Relaxed structures from a DFT study of the reaction EtSH → SEt* + H* (dissociative adsorption) on bare Mo(110)

They can include metastable forms and reference structures, such as a clean host or a free molecule. Learned potentials proposed many of the starting structures, and made any amorphous part.

A slab (C2H6Mo64S), relaxed in r2SCAN+rVV10 with the first 32 atoms held:
73
Lattice="10.8912 0 0 -3.6304 10.2683 0 0 0 25" pbc="T T F"
Mo 0.908 1.284 6
Mo 3.63 1.284 6
Mo 6.353 1.284 6
Mo 9.076 1.284 6
Mo 0 3.851 6
Mo 2.723 3.851 6
Mo 5.446 3.851 6
Mo 8.168 3.851 6
Mo -0.908 6.418 6
Mo 1.815 6.418 6
Mo 4.538 6.418 6
Mo 7.261 6.418 6
Mo -1.815 8.985 6
Mo 0.908 8.985 6
Mo 3.63 8.985 6
Mo 6.353 8.985 6
Mo 0 0 8.223
Mo 2.723 0 8.223
Mo 5.446 0 8.223
Mo 8.168 0 8.223
Mo -0.908 2.567 8.223
Mo 1.815 2.567 8.223
Mo 4.538 2.567 8.223
Mo 7.261 2.567 8.223
Mo -1.815 5.134 8.223
Mo 0.908 5.134 8.223
Mo 3.63 5.134 8.223
Mo 6.353 5.134 8.223
Mo -2.723 7.701 8.223
Mo 0 7.701 8.223
Mo 2.723 7.701 8.223
Mo 5.446 7.701 8.223
Mo 0.903 1.288 10.444
Mo 9.08 1.28 10.445
Mo 5.444 3.868 10.444
Mo 0.909 8.966 10.442
Mo 3.641 1.28 10.464
Mo 6.344 1.288 10.464
Mo 2.729 3.849 10.454
Mo 8.171 3.847 10.459
Mo -0.002 3.852 10.452
Mo -0.909 6.417 10.459
Mo 1.817 6.416 10.45
Mo 4.537 6.419 10.451
Mo 7.262 6.419 10.459
Mo -1.818 8.988 10.456
Mo 3.625 8.987 10.454
Mo 6.355 8.984 10.452
Mo 10.882 0.004 12.593
Mo -0.898 2.564 12.595
Mo 1.789 2.571 12.587
Mo 7.287 2.576 12.556
Mo -1.817 5.14 12.593
Mo 0.907 5.131 12.59
Mo 3.631 5.13 12.592
Mo 6.349 5.14 12.587
Mo -2.72 7.697 12.592
Mo 0.007 7.693 12.584
Mo 2.722 7.704 12.592
Mo 5.446 7.704 12.588
Mo -0.933 10.26 12.553
Mo 4.565 10.266 12.589
Mo 4.485 2.593 12.659
Mo 1.866 10.24 12.656
S 4.962 1.26 14.642
H 2.818 0.603 15.37
H 5.963 1.552 15.521
C 3.751 0.743 15.928
H 0.686 8.934 15.928
H 3.625 1.6 16.593
C 0.567 9.754 16.639
H 1.517 9.902 17.157
H -0.181 9.463 17.38

A slab (C2H6Mo64S), relaxed in r2SCAN+rVV10 with the first 32 atoms held:
73
Lattice="10.8912 0 0 -3.6304 10.2683 0 0 0 25" pbc="T T F"
Mo 0.908 1.284 6
Mo 3.63 1.284 6
Mo 6.353 1.284 6
Mo 9.076 1.284 6
Mo 0 3.851 6
Mo 2.723 3.851 6
Mo 5.446 3.851 6
Mo 8.168 3.851 6
Mo -0.908 6.418 6
Mo 1.815 6.418 6
Mo 4.538 6.418 6
Mo 7.261 6.418 6
Mo -1.815 8.985 6
Mo 0.908 8.985 6
Mo 3.63 8.985 6
Mo 6.353 8.985 6
Mo 0 0 8.223
Mo 2.723 0 8.223
Mo 5.446 0 8.223
Mo 8.168 0 8.223
Mo -0.908 2.567 8.223
Mo 1.815 2.567 8.223
Mo 4.538 2.567 8.223
Mo 7.261 2.567 8.223
Mo -1.815 5.134 8.223
Mo 0.908 5.134 8.223
Mo 3.63 5.134 8.223
Mo 6.353 5.134 8.223
Mo -2.723 7.701 8.223
Mo 0 7.701 8.223
Mo 2.723 7.701 8.223
Mo 5.446 7.701 8.223
Mo 0.903 1.288 10.445
Mo 9.08 1.28 10.445
Mo 5.445 3.869 10.442
Mo 0.91 8.967 10.445
Mo 3.64 1.279 10.464
Mo 6.344 1.288 10.466
Mo 2.728 3.849 10.452
Mo 8.17 3.847 10.46
Mo -0.003 3.852 10.451
Mo -0.908 6.416 10.459
Mo 1.816 6.416 10.45
Mo 4.537 6.419 10.451
Mo 7.263 6.419 10.459
Mo -1.818 8.987 10.456
Mo 3.625 8.987 10.454
Mo 6.355 8.983 10.452
Mo 10.883 0.005 12.593
Mo -0.898 2.563 12.596
Mo 1.79 2.573 12.586
Mo 7.289 2.577 12.557
Mo -1.817 5.139 12.594
Mo 0.909 5.132 12.59
Mo 3.631 5.129 12.593
Mo 6.349 5.14 12.585
Mo -2.719 7.697 12.592
Mo 0.007 7.692 12.585
Mo 2.723 7.704 12.593
Mo 5.446 7.703 12.588
Mo -0.932 10.259 12.555
Mo 4.566 10.266 12.589
Mo 4.484 2.594 12.653
Mo 1.867 10.24 12.661
S 4.947 1.275 14.639
H 2.894 0.359 15.357
H 5.918 1.629 15.528
H 2.691 2.802 15.849
C 3.676 0.887 15.913
H 4.147 0.184 16.604
C 3.153 2.137 16.583
H 3.953 2.685 17.086
H 2.402 1.87 17.329

A slab (C2H6Mo64S), relaxed in r2SCAN+rVV10 with the first 32 atoms held:
73
Lattice="10.8912 0 0 -3.6304 10.2683 0 0 0 25" pbc="T T F"
Mo 0.908 1.284 6
Mo 3.63 1.284 6
Mo 6.353 1.284 6
Mo 9.076 1.284 6
Mo 0 3.851 6
Mo 2.723 3.851 6
Mo 5.446 3.851 6
Mo 8.168 3.851 6
Mo -0.908 6.418 6
Mo 1.815 6.418 6
Mo 4.538 6.418 6
Mo 7.261 6.418 6
Mo -1.815 8.985 6
Mo 0.908 8.985 6
Mo 3.63 8.985 6
Mo 6.353 8.985 6
Mo 0 0 8.223
Mo 2.723 0 8.223
Mo 5.446 0 8.223
Mo 8.168 0 8.223
Mo -0.908 2.567 8.223
Mo 1.815 2.567 8.223
Mo 4.538 2.567 8.223
Mo 7.261 2.567 8.223
Mo -1.815 5.134 8.223
Mo 0.908 5.134 8.223
Mo 3.63 5.134 8.223
Mo 6.353 5.134 8.223
Mo -2.723 7.701 8.223
Mo 0 7.701 8.223
Mo 2.723 7.701 8.223
Mo 5.446 7.701 8.223
Mo 0.908 1.282 10.447
Mo 8.182 3.878 10.423
Mo 4.535 6.42 10.449
Mo 0.883 8.966 10.421
Mo 3.634 1.271 10.455
Mo 6.359 1.279 10.452
Mo 9.073 1.289 10.461
Mo 2.732 3.848 10.461
Mo 5.453 3.846 10.466
Mo 0.005 3.851 10.456
Mo -0.908 6.418 10.459
Mo 1.815 6.416 10.454
Mo 7.263 6.42 10.452
Mo -1.822 8.986 10.455
Mo 3.619 8.987 10.461
Mo 6.347 8.989 10.454
Mo 2.729 0.006 12.587
Mo 5.412 0.002 12.606
Mo 10.886 0.009 12.594
Mo -0.889 2.565 12.581
Mo 1.821 2.566 12.591
Mo 4.498 2.59 12.646
Mo 7.298 2.587 12.603
Mo 0.903 5.137 12.586
Mo 3.622 5.148 12.61
Mo 6.37 5.114 12.606
Mo 9.071 5.135 12.586
Mo -0.008 7.706 12.579
Mo 2.725 7.689 12.581
Mo 5.422 7.71 12.587
Mo 8.16 7.694 12.584
Mo 4.588 10.227 12.66
H 4.89 4.253 13.734
S 6.749 0.994 14.347
H 4 8.926 15.976
C 6.972 0.704 16.163
H 2.252 9.109 16.169
H 7.956 1.116 16.392
C 3.222 9.501 16.483
H 6.204 1.308 16.647
H 3.324 9.349 17.559

A slab (C2H6Mo64S), relaxed in r2SCAN+rVV10 with the first 32 atoms held:
73
Lattice="10.8912 0 0 -3.6304 10.2683 0 0 0 25" pbc="T T F"
Mo 0.908 1.284 6
Mo 3.63 1.284 6
Mo 6.353 1.284 6
Mo 9.076 1.284 6
Mo 0 3.851 6
Mo 2.723 3.851 6
Mo 5.446 3.851 6
Mo 8.168 3.851 6
Mo -0.908 6.418 6
Mo 1.815 6.418 6
Mo 4.538 6.418 6
Mo 7.261 6.418 6
Mo -1.815 8.985 6
Mo 0.908 8.985 6
Mo 3.63 8.985 6
Mo 6.353 8.985 6
Mo 0 0 8.223
Mo 2.723 0 8.223
Mo 5.446 0 8.223
Mo 8.168 0 8.223
Mo -0.908 2.567 8.223
Mo 1.815 2.567 8.223
Mo 4.538 2.567 8.223
Mo 7.261 2.567 8.223
Mo -1.815 5.134 8.223
Mo 0.908 5.134 8.223
Mo 3.63 5.134 8.223
Mo 6.353 5.134 8.223
Mo -2.723 7.701 8.223
Mo 0 7.701 8.223
Mo 2.723 7.701 8.223
Mo 5.446 7.701 8.223
Mo 0.898 1.255 10.423
Mo 8.172 3.849 10.449
Mo 2.715 3.854 10.449
Mo 4.561 6.441 10.418
Mo 0.907 8.985 10.447
Mo 3.617 1.283 10.455
Mo 6.347 1.292 10.462
Mo 9.074 1.283 10.453
Mo 0.005 3.842 10.462
Mo 5.439 3.856 10.466
Mo -0.9 6.412 10.455
Mo 1.821 6.417 10.461
Mo 7.263 6.421 10.452
Mo -1.812 8.979 10.456
Mo 3.628 8.989 10.456
Mo 6.355 8.986 10.459
Mo 2.728 0.005 12.588
Mo 5.44 0.006 12.591
Mo 1.825 2.534 12.605
Mo 4.571 2.538 12.649
Mo 7.276 2.564 12.609
Mo 9.97 2.564 12.58
Mo -1.797 5.114 12.589
Mo 6.329 5.143 12.606
Mo 3.638 5.176 12.595
Mo 0.011 7.7 12.594
Mo 2.716 7.716 12.583
Mo 5.447 7.696 12.584
Mo 8.164 7.69 12.584
Mo -3.626 10.261 12.579
Mo 4.541 10.264 12.586
Mo 0.856 5.168 12.665
H 6.011 3.46 13.736
S 2.343 4.126 14.339
H 1.43 6.388 16.051
C 2.174 4.365 16.167
H 3.19 6.27 16.175
H 1.216 3.91 16.42
C 2.248 5.834 16.516
H 2.983 3.78 16.607
H 2.181 5.959 17.599

A slab (C2H6Mo64S), relaxed in r2SCAN+rVV10 with the first 32 atoms held:
73
Lattice="10.8912 0 0 -3.6304 10.2683 0 0 0 25" pbc="T T F"
Mo 0.908 1.284 6
Mo 3.63 1.284 6
Mo 6.353 1.284 6
Mo 9.076 1.284 6
Mo 0 3.851 6
Mo 2.723 3.851 6
Mo 5.446 3.851 6
Mo 8.168 3.851 6
Mo -0.908 6.418 6
Mo 1.815 6.418 6
Mo 4.538 6.418 6
Mo 7.261 6.418 6
Mo -1.815 8.985 6
Mo 0.908 8.985 6
Mo 3.63 8.985 6
Mo 6.353 8.985 6
Mo 0 0 8.223
Mo 2.723 0 8.223
Mo 5.446 0 8.223
Mo 8.168 0 8.223
Mo -0.908 2.567 8.223
Mo 1.815 2.567 8.223
Mo 4.538 2.567 8.223
Mo 7.261 2.567 8.223
Mo -1.815 5.134 8.223
Mo 0.908 5.134 8.223
Mo 3.63 5.134 8.223
Mo 6.353 5.134 8.223
Mo -2.723 7.701 8.223
Mo 0 7.701 8.223
Mo 2.723 7.701 8.223
Mo 5.446 7.701 8.223
Mo 0.91 1.284 10.449
Mo 6.348 1.285 10.442
Mo 8.195 3.879 10.412
Mo 0.888 8.952 10.414
Mo 3.636 1.272 10.459
Mo 9.072 1.283 10.462
Mo 0.008 3.848 10.454
Mo 2.737 3.843 10.466
Mo 5.453 3.846 10.47
Mo -0.907 6.417 10.457
Mo 1.817 6.414 10.45
Mo 4.534 6.419 10.45
Mo 7.261 6.422 10.456
Mo -1.825 8.987 10.459
Mo 3.624 8.988 10.462
Mo 6.34 8.993 10.463
Mo 2.716 0.004 12.581
Mo 10.877 0.014 12.596
Mo -0.89 2.563 12.593
Mo 1.832 2.558 12.595
Mo 7.339 2.586 12.573
Mo -1.815 5.135 12.581
Mo 0.913 5.127 12.588
Mo 3.624 5.141 12.608
Mo 6.373 5.13 12.597
Mo -0.004 7.699 12.575
Mo 2.727 7.685 12.591
Mo 5.413 7.72 12.588
Mo 8.17 7.691 12.584
Mo 1.797 10.224 12.578
Mo 4.523 2.567 12.717
Mo 4.561 10.246 12.658
H 4.884 4.267 13.746
S 6.144 1.439 14.309
H 8.431 1.013 16.13
C 6.297 1.342 16.148
H 3.836 9.796 16.128
C 7.526 0.544 16.523
H 5.367 0.884 16.486
H 6.34 2.379 16.485
H 7.613 0.486 17.61

A slab (C2H6Mo64S), relaxed in r2SCAN+rVV10 with the first 32 atoms held:
73
Lattice="10.8912 0 0 -3.6304 10.2683 0 0 0 25" pbc="T T F"
Mo 0.908 1.284 6
Mo 3.63 1.284 6
Mo 6.353 1.284 6
Mo 9.076 1.284 6
Mo 0 3.851 6
Mo 2.723 3.851 6
Mo 5.446 3.851 6
Mo 8.168 3.851 6
Mo -0.908 6.418 6
Mo 1.815 6.418 6
Mo 4.538 6.418 6
Mo 7.261 6.418 6
Mo -1.815 8.985 6
Mo 0.908 8.985 6
Mo 3.63 8.985 6
Mo 6.353 8.985 6
Mo 0 0 8.223
Mo 2.723 0 8.223
Mo 5.446 0 8.223
Mo 8.168 0 8.223
Mo -0.908 2.567 8.223
Mo 1.815 2.567 8.223
Mo 4.538 2.567 8.223
Mo 7.261 2.567 8.223
Mo -1.815 5.134 8.223
Mo 0.908 5.134 8.223
Mo 3.63 5.134 8.223
Mo 6.353 5.134 8.223
Mo -2.723 7.701 8.223
Mo 0 7.701 8.223
Mo 2.723 7.701 8.223
Mo 5.446 7.701 8.223
Mo 0.883 1.264 10.417
Mo 2.727 3.848 10.449
Mo 8.173 3.848 10.444
Mo 4.548 6.446 10.42
Mo 0.911 8.981 10.444
Mo 3.618 1.289 10.462
Mo 6.345 1.289 10.459
Mo 9.073 1.285 10.453
Mo 0.005 3.846 10.463
Mo 5.437 3.86 10.462
Mo -0.899 6.411 10.459
Mo 1.821 6.415 10.463
Mo 7.266 6.416 10.458
Mo -1.812 8.98 10.458
Mo 3.628 8.986 10.453
Mo 6.353 8.984 10.456
Mo 1.777 2.546 12.601
Mo 7.259 2.567 12.614
Mo 9.978 2.56 12.594
Mo -1.809 5.115 12.59
Mo 6.356 5.141 12.574
Mo 0.861 5.168 12.628
Mo 3.637 5.176 12.605
Mo 0.02 7.699 12.59
Mo 2.725 7.71 12.594
Mo 5.452 7.702 12.584
Mo 8.166 7.703 12.589
Mo -3.628 10.264 12.583
Mo -0.913 10.263 12.575
Mo 1.816 10.267 12.612
Mo 4.562 10.251 12.583
Mo 4.556 2.55 12.677
H 5.837 1.645 13.766
S 3.073 3.591 14.344
H 3.907 1.26 15.985
H 2.161 1.458 16.177
C 3.266 3.313 16.163
H 4.249 3.72 16.403
C 3.134 1.843 16.489
H 2.494 3.925 16.632
H 3.234 1.695 17.566
